Relaxed structures from a DFT study of Cr on Ga's site at the As core of the 90° Shockley partial in GaAs (F-43m)

They can include metastable forms and reference structures, such as a clean host or a free molecule. Learned potentials proposed many of the starting structures, and made any amorphous part.

The defect in the dipole's cell (As288CrGa287, charge -3, net moment 4 μB), relaxed in r2SCAN:
576
Lattice="19.6274 -19.6999 0.0151 21.968 19.6999 -0.0305 0 0 16.0337" pbc="T T T"
As 20.419 -16.825 0.012
Ga 22.707 -15.993 0.014
As 22.616 -13.535 0.011
Ga 17.974 -12.722 0.011
Ga 24.898 -12.67 0.004
As 10.973 -10.257 0.018
As 17.96 -10.257 0.01
As 24.878 -10.228 0.005
Ga 20.28 -9.436 0.009
As 20.326 -6.978 0.012
As 27.213 -6.977 0.009
Ga 29.519 -6.177 0.023
Ga 8.595 -6.111 0.017
Ga 15.701 -6.142 0.004
Ga 22.646 -6.147 0.008
As 8.502 -3.653 0.019
As 15.833 -3.685 0.001
As 22.773 -3.693 0.011
As 29.589 -3.735 0.034
Ga 3.807 -2.861 0.015
Ga 18.197 -2.872 0.007
Ga 25.096 -2.85 -0.006
As 18.539 -0.429 0.007
Ga 1.113 0.417 0.03
Ga 20.865 0.416 -0.007
As 28.149 2.837 -0.005
As 21.144 2.867 0.004
As 14.357 3 -0.005
Ga 16.642 3.745 0.004
Ga 23.481 3.699 0.002
As 30.582 6.099 0.016
As 16.712 6.179 0.004
As 23.586 6.159 0.001
Ga 32.917 6.943 -0.016
Ga 19.007 6.987 -0.001
Ga 25.919 6.976 0.004
As 19.025 9.432 -0.002
As 25.947 9.441 -0.002
Ga 14.429 10.212 0.013
Ga 21.322 10.262 -0.007
Ga 28.273 10.267 0.003
As 14.402 12.643 0.038
As 21.281 12.715 -0.013
As 28.245 12.734 -0.009
Ga 16.686 13.463 -0.014
Ga 23.582 13.544 -0.014
As 23.474 15.999 -0.022
Ga 18.839 16.799 -0.024
As 3.454 -0.411 0.085
Ga 7.905 0.403 0.061
Ga 31.894 -2.972 0.192
Ga 13.887 0.617 0.276
As 32.43 -0.603 0.716
Ga 11.643 0.612 1.308
As 34.711 -0.633 1.763
Ga 12.177 -6.049 1.945
As 12.241 -3.565 1.855
As 10.965 2.933 1.899
Ga 8.698 7.018 1.949
As 16.956 -16.824 2
Ga 19.258 -15.992 2.013
As 19.155 -13.536 2.012
As 26.039 -13.501 1.993
Ga 14.446 -12.761 2.011
Ga 21.46 -12.716 2.012
As 14.457 -10.27 2.008
As 21.434 -10.26 2.011
As 28.304 -10.253 1.992
Ga 30.616 -9.501 2.003
Ga 9.813 -9.388 2.024
Ga 16.79 -9.44 2.016
Ga 23.737 -9.427 2.012
As 30.612 -7.082 2.01
As 16.838 -6.969 2.023
As 23.772 -6.977 2.012
As 9.827 -6.892 2.016
Ga 19.177 -6.155 2.017
Ga 26.079 -6.159 2.007
As 5.024 -3.662 2.027
As 19.308 -3.696 2.025
As 26.171 -3.709 2.006
Ga 35.114 -3.041 2.001
Ga 21.648 -2.86 2.011
Ga 28.479 -2.906 2.015
Ga 14.687 -2.81 1.985
As 28.73 -0.452 1.96
As 21.948 -0.411 2.015
Ga 17.504 0.404 2.038
Ga 24.296 0.428 1.974
Ga 39.264 0.421 1.961
As 4.228 2.876 2.003
As 17.718 2.86 2.008
As 24.627 2.876 2.008
Ga 34.108 3.536 1.983
Ga 20.023 3.692 2.011
Ga 27.007 3.671 2.003
Ga 6.482 3.758 1.965
Ga 13.209 3.821 1.973
As 20.13 6.148 2.005
As 27.082 6.146 2.009
As 34.081 6.057 1.983
As 13.267 6.239 2.002
Ga 29.434 6.948 2.02
Ga 15.576 6.98 2.007
Ga 22.44 6.983 2.005
As 15.583 9.411 2.012
As 22.474 9.443 2.001
As 29.457 9.441 2.008
Ga 17.873 10.234 2.005
Ga 24.788 10.274 2.001
As 17.835 12.677 1.999
As 24.761 12.736 1.995
Ga 20.115 13.522 1.992
Ga 27.078 13.577 1.999
As 20.007 15.973 1.977
Ga 22.282 16.817 1.979
As 21.958 19.273 1.985
Ga 32.905 -6.312 2.096
Ga 7.344 -2.786 2.066
As 15.211 -0.4 2.066
Ga 4.646 0.428 2.073
As 31.665 2.753 2.075
As 32.87 -3.898 2.196
As 7.031 -0.332 2.208
Ga 31.011 0.346 2.407
As 11.756 -0.357 3.64
Ga 11.193 -2.746 3.917
As 38.1 -0.434 3.917
Ga 27.654 0.391 3.947
Ga 35.716 0.393 3.851
Ga 9.851 3.806 3.929
As 9.841 6.236 3.945
As 20.422 -16.824 4.019
Ga 22.713 -15.995 4.024
As 15.662 -13.551 4.012
As 22.607 -13.544 4.018
Ga 17.981 -12.725 4.016
Ga 24.899 -12.718 4.012
As 10.976 -10.263 4.022
As 17.964 -10.263 4.016
As 24.861 -10.273 4.013
Ga 27.158 -9.471 4.002
Ga 13.298 -9.392 4.004
Ga 20.283 -9.442 4.016
As 20.327 -6.985 4.017
As 27.159 -7.041 4.011
As 13.322 -6.899 3.985
Ga 29.471 -6.325 4.01
Ga 22.642 -6.152 4.014
Ga 15.679 -6.112 4.025
Ga 8.673 -5.995 4.027
As 29.455 -3.915 4.002
As 36.247 -3.781 4.021
As 22.763 -3.698 4.015
As 15.779 -3.645 4.037
As 8.7 -3.486 4.034
Ga 3.781 -2.871 4.019
Ga 18.164 -2.854 4.028
Ga 25.081 -2.87 4.008
As 3.436 -0.417 4.022
As 25.34 -0.418 4.006
Ga 1.112 0.42 4.002
Ga 20.857 0.417 4.047
As 28.143 2.828 4.032
As 35.4 2.841 3.973
As 14.282 2.869 3.963
As 21.15 2.868 4.017
As 7.566 3.002 3.995
Ga 16.582 3.673 4.006
Ga 23.485 3.703 4.01
Ga 37.728 3.685 3.971
As 16.684 6.125 4.007
As 23.594 6.167 4.009
Ga 32.932 6.936 3.996
Ga 12.134 7.018 4.006
Ga 18.984 6.954 4.009
Ga 25.927 6.993 4.006
As 12.129 9.44 4.011
As 19.014 9.406 4.005
As 25.968 9.465 4.003
Ga 14.445 10.181 4.029
Ga 21.311 10.248 4.005
Ga 28.299 10.312 4.002
As 21.273 12.703 3.997
As 28.304 12.797 3.997
Ga 16.695 13.476 4.011
Ga 23.571 13.535 3.996
As 23.456 15.989 3.987
Ga 18.855 16.814 3.976
As 18.512 -0.411 4.092
Ga 14.057 0.396 4.056
Ga 30.574 3.603 4.083
As 30.587 6.1 4.05
As 14.434 12.6 4.056
Ga 31.68 -3.058 4.185
Ga 8.067 0.614 4.295
As 31.134 -0.657 4.695
Ga 10.306 0.604 5.332
As 28.87 -0.618 5.811
As 34.812 -0.477 5.893
Ga 39.233 0.412 5.947
As 10.935 2.927 5.911
As 16.939 -16.83 6.018
Ga 19.248 -16.003 6.024
As 19.147 -13.544 6.025
As 26.035 -13.501 6.03
Ga 14.495 -12.712 6.019
Ga 21.454 -12.725 6.025
As 21.425 -10.268 6.023
As 28.305 -10.257 6.007
As 14.479 -10.238 6.007
Ga 30.61 -9.479 6.031
Ga 9.817 -9.392 6.027
Ga 16.809 -9.427 6.019
Ga 23.728 -9.44 6.016
As 30.604 -7.055 6.037
As 16.854 -6.966 6.016
As 23.757 -6.991 6.021
As 9.827 -6.897 6.029
Ga 19.189 -6.154 6.022
Ga 26.065 -6.194 6.019
Ga 12.175 -6.051 6.011
As 26.131 -3.751 6.021
As 4.996 -3.69 6.016
As 19.322 -3.699 6.021
As 12.23 -3.562 6.011
Ga 28.435 -3.021 5.996
Ga 21.662 -2.865 6.025
Ga 35.076 -2.939 5.995
Ga 7.303 -2.805 6.017
As 21.984 -0.418 6.037
Ga 24.305 0.435 6.028
As 4.22 2.88 6.019
As 17.695 2.859 6.021
As 24.62 2.883 6.02
Ga 13.227 3.715 5.977
Ga 20.015 3.68 6.018
Ga 26.985 3.694 6.01
Ga 34.225 3.671 6.021
Ga 6.486 3.76 6.024
As 20.124 6.14 6.016
As 34.145 6.145 6.002
As 13.253 6.162 5.997
As 27.076 6.163 6.015
Ga 15.56 6.94 6.013
Ga 8.702 7.007 5.968
Ga 22.437 6.973 6.013
Ga 29.421 6.982 6.027
As 15.585 9.373 6.023
As 22.469 9.433 6.009
As 29.452 9.462 6.012
Ga 17.872 10.217 6.01
Ga 24.784 10.26 6.007
As 17.844 12.661 6.006
As 24.75 12.72 6
Ga 20.118 13.529 5.999
Ga 27.063 13.556 5.995
As 20.011 15.985 5.988
Ga 22.286 16.827 5.992
As 21.969 19.286 5.977
Ga 32.908 -6.303 6.06
As 32.873 -3.881 6.111
Ga 14.645 -2.781 6.066
As 6.744 -0.395 6.099
Ga 4.461 0.417 6.061
Ga 17.331 0.414 6.092
As 31.899 2.817 6.094
As 14.933 -0.331 6.209
Ga 32.556 0.418 6.315
As 10.195 -0.383 7.642
Ga 10.814 -2.771 7.917
Ga 35.865 0.344 7.939
Ga 9.865 3.776 7.931
As 20.412 -16.826 8.035
Ga 22.702 -15.996 8.033
As 15.664 -13.543 8.03
As 22.611 -13.538 8.03
Ga 17.982 -12.718 8.033
Ga 24.894 -12.676 8.022
As 10.979 -10.251 8.035
As 17.963 -10.254 8.03
As 24.872 -10.234 8.023
Ga 13.311 -9.417 8.017
Ga 20.283 -9.435 8.03
Ga 27.177 -9.43 8.011
As 20.328 -6.976 8.032
As 27.201 -6.988 8.024
As 13.356 -6.941 7.994
Ga 29.509 -6.199 8.04
Ga 8.595 -6.11 8.034
Ga 15.706 -6.139 8.025
Ga 22.648 -6.148 8.031
As 29.558 -3.755 8.031
As 36.228 -3.784 7.989
As 8.502 -3.653 8.036
As 15.839 -3.682 8.022
As 22.776 -3.69 8.034
Ga 3.804 -2.86 8.034
Ga 18.204 -2.869 8.033
Ga 25.104 -2.859 8.033
As 18.553 -0.426 8.037
As 25.505 -0.417 7.968
As 38.198 -0.44 7.983
Ga 1.093 0.415 8.05
Ga 20.886 0.414 8.039
Ga 27.901 0.414 7.964
As 35.419 2.806 8.014
As 7.621 2.884 8.004
As 21.148 2.866 8.027
As 28.189 2.861 7.989
As 14.356 3 8.014
Ga 16.641 3.745 8.025
Ga 23.483 3.698 8.028
Ga 37.722 3.689 8.009
As 30.594 6.123 8.018
As 9.834 6.21 7.968
As 16.711 6.178 8.026
As 23.586 6.158 8.022
Ga 12.133 6.988 7.998
Ga 19.005 6.987 8.019
Ga 25.919 6.972 8.025
Ga 32.938 6.951 8.014
As 12.128 9.417 8.011
As 19.025 9.431 8.019
As 25.947 9.439 8.015
Ga 14.44 10.177 8.02
Ga 21.321 10.265 8.012
Ga 28.271 10.272 8.018
As 14.424 12.598 8.035
As 21.28 12.719 8.007
As 28.243 12.737 8.006
Ga 16.687 13.475 7.997
Ga 23.58 13.547 8.005
As 23.471 16.002 7.999
Ga 18.845 16.802 7.991
As 3.44 -0.41 8.102
Ga 7.903 0.403 8.079
Ga 30.598 3.635 8.058
Ga 31.873 -3.029 8.154
Ga 13.886 0.618 8.295
As 32.385 -0.639 8.489
Ga 11.641 0.612 9.326
As 34.658 -0.606 9.842
As 12.242 -3.564 9.873
As 10.964 2.934 9.917
As 16.949 -16.828 10.041
Ga 19.252 -15.994 10.041
As 19.154 -13.538 10.035
As 26.038 -13.5 10.011
Ga 14.45 -12.757 10.036
Ga 21.46 -12.714 10.033
As 14.462 -10.266 10.029
As 21.437 -10.258 10.031
As 28.3 -10.249 10.013
Ga 30.606 -9.486 10.028
Ga 9.816 -9.386 10.044
Ga 16.794 -9.436 10.037
Ga 23.741 -9.422 10.032
As 30.601 -7.063 10.04
As 16.845 -6.965 10.043
As 23.781 -6.971 10.033
As 9.828 -6.891 10.032
Ga 19.185 -6.151 10.04
Ga 26.089 -6.148 10.03
Ga 12.178 -6.047 9.963
As 5.022 -3.662 10.045
As 19.325 -3.69 10.048
As 26.2 -3.697 10.036
Ga 35.093 -3.017 10.006
Ga 21.673 -2.854 10.045
Ga 14.688 -2.808 10.003
As 28.803 -0.451 10.03
As 22.024 -0.41 10.04
Ga 24.412 0.415 10.029
Ga 39.238 0.413 10.017
As 4.227 2.877 10.021
As 17.718 2.864 10.028
As 24.65 2.871 10.021
Ga 34.119 3.536 10.023
Ga 20.024 3.694 10.031
Ga 27.029 3.655 10.038
Ga 6.481 3.76 9.983
Ga 13.207 3.822 9.991
As 27.093 6.136 10.019
As 34.09 6.059 10.011
As 13.267 6.24 10.022
As 20.13 6.15 10.024
Ga 8.696 7.021 9.969
Ga 15.574 6.983 10.03
Ga 22.441 6.984 10.025
Ga 29.438 6.958 10.038
As 15.58 9.414 10.039
As 22.474 9.443 10.018
As 29.458 9.448 10.017
Ga 17.869 10.241 10.02
Ga 24.789 10.273 10.018
As 17.828 12.684 10.014
As 24.76 12.735 10.012
Ga 20.109 13.527 10.01
Ga 27.077 13.576 10.016
As 19.998 15.976 10.001
Ga 22.273 16.818 10
As 21.942 19.274 10.011
Ga 32.913 -6.352 10.066
As 32.888 -3.964 10.13
Ga 28.519 -2.903 10.051
Ga 7.342 -2.786 10.083
As 15.211 -0.398 10.084
Ga 4.641 0.428 10.088
Ga 17.504 0.406 10.059
As 31.674 2.799 10.094
As 7.027 -0.332 10.224
Ga 31.08 0.385 10.219
As 11.754 -0.358 11.656
Ga 11.191 -2.747 11.934
Ga 9.851 3.809 11.946
As 20.424 -16.822 12.041
Ga 22.715 -15.989 12.043
As 15.651 -13.564 12.037
As 22.614 -13.536 12.036
Ga 17.971 -12.73 12.037
Ga 24.905 -12.703 12.03
As 10.979 -10.259 12.04
As 17.965 -10.265 12.035
As 24.876 -10.253 12.032
Ga 13.298 -9.389 12.024
Ga 20.285 -9.439 12.035
Ga 27.173 -9.433 12.022
As 20.34 -6.98 12.037
As 27.194 -6.995 12.033
As 13.324 -6.896 12.002
Ga 29.497 -6.207 12.041
Ga 15.681 -6.11 12.043
Ga 22.659 -6.14 12.039
Ga 8.673 -5.996 12.044
As 36.226 -3.773 12.034
As 22.804 -3.686 12.041
As 8.699 -3.487 12.05
Ga 3.778 -2.872 12.037
Ga 18.168 -2.852 12.044
As 32.262 -0.604 12.002
As 3.436 -0.417 12.039
As 38.077 -0.437 11.983
Ga 35.64 0.327 11.974
Ga 1.112 0.419 12.02
As 35.357 2.802 12.03
As 14.282 2.87 11.979
As 21.159 2.868 12.029
As 7.567 3.003 12.011
Ga 16.58 3.679 12.024
Ga 23.498 3.697 12.027
Ga 37.681 3.664 12.006
As 16.682 6.133 12.03
As 9.841 6.239 11.963
As 23.601 6.162 12.021
Ga 32.93 6.94 12.023
Ga 12.133 7.026 12.023
Ga 18.983 6.959 12.025
Ga 25.936 6.985 12.021
As 12.127 9.449 12.028
As 19.011 9.411 12.02
As 25.971 9.46 12.016
Ga 21.308 10.25 12.021
Ga 28.302 10.308 12.02
As 21.269 12.705 12.014
As 28.305 12.794 12.013
Ga 16.679 13.49 12.022
Ga 23.568 13.535 12.012
As 23.452 15.989 12.005
Ga 18.838 16.821 12.001
As 29.546 -3.781 12.059
As 15.782 -3.643 12.053
Ga 31.817 -2.949 12.086
Ga 25.135 -2.847 12.057
As 18.527 -0.409 12.101
As 25.502 -0.408 12.062
Ga 14.053 0.396 12.07
Ga 20.88 0.415 12.053
As 28.172 2.844 12.06
Ga 30.581 3.633 12.149
As 30.587 6.122 12.054
Ga 14.438 10.205 12.051
As 14.414 12.625 12.076
Ga 27.897 0.377 12.159
Ga 8.067 0.614 12.31
Ga 10.306 0.605 13.348
As 10.936 2.928 13.926
As 16.934 -16.836 14.037
Ga 19.241 -16.001 14.041
As 19.15 -13.541 14.042
As 26.039 -13.495 14.047
Ga 14.459 -12.735 14.034
Ga 21.457 -12.716 14.041
As 14.469 -10.253 14.023
As 21.437 -10.257 14.041
As 28.308 -10.247 14.023
Ga 30.608 -9.457 14.043
Ga 9.815 -9.392 14.044
Ga 16.799 -9.436 14.035
Ga 23.741 -9.417 14.033
As 16.852 -6.971 14.031
As 23.789 -6.965 14.041
As 9.827 -6.896 14.045
Ga 19.188 -6.156 14.036
Ga 12.174 -6.051 14.027
Ga 26.102 -6.135 14.04
As 4.997 -3.693 14.031
As 19.325 -3.701 14.033
As 12.229 -3.562 14.026
Ga 21.666 -2.864 14.035
Ga 35.081 -2.926 14.028
Ga 7.303 -2.806 14.032
As 34.6 -0.528 14
As 21.997 -0.419 14.041
Ga 24.328 0.424 14.028
Ga 39.254 0.404 13.969
As 4.225 2.882 14.034
As 17.697 2.86 14.033
As 24.627 2.878 14.035
Ga 34.077 3.594 14.036
Ga 13.228 3.716 13.992
Ga 20.018 3.682 14.028
Ga 26.994 3.694 14.039
Ga 6.489 3.764 14.04
As 20.126 6.142 14.028
As 34.113 6.099 14.023
As 13.254 6.164 14.01
As 27.08 6.163 14.033
Ga 8.704 7.016 13.983
Ga 15.555 6.957 14.034
Ga 22.44 6.972 14.025
Ga 29.428 6.975 14.049
As 15.575 9.395 14.048
As 22.471 9.432 14.022
As 29.453 9.458 14.031
Ga 17.868 10.223 14.025
Ga 24.786 10.258 14.02
As 17.834 12.665 14.016
As 24.75 12.718 14.014
Ga 20.11 13.528 14.017
Ga 27.064 13.552 14.011
As 20.003 15.981 14.005
Ga 22.28 16.825 14.009
As 21.984 19.285 14.002
As 30.605 -7.032 14.051
Ga 32.894 -6.241 14.087
As 32.854 -3.825 14.129
As 26.239 -3.688 14.054
Ga 14.642 -2.781 14.079
Ga 28.548 -2.804 14.059
As 29.216 -0.452 14.069
As 6.747 -0.396 14.114
Ga 4.465 0.418 14.075
Ga 17.328 0.415 14.096
As 31.774 2.676 14.083
As 14.931 -0.331 14.221
Cr 32.068 0.09 14.32
As 10.196 -0.382 15.658
Ga 10.814 -2.77 15.933
Ga 35.859 0.346 15.876
Ga 27.826 0.375 15.891
Ga 9.867 3.778 15.947
As 15.654 -13.548 16.04
Ga 13.303 -9.422 16.03
Ga 27.183 -9.42 16.027
As 13.352 -6.945 16.009
As 36.229 -3.808 16.011
As 25.441 -0.41 16.019
As 38.195 -0.442 15.988
As 35.386 2.796 16.009
As 7.623 2.885 16.02
Ga 30.567 3.591 16.016
Ga 37.692 3.684 16.012
As 9.836 6.211 15.981
Ga 12.135 6.99 16.01
As 12.13 9.418 16.017
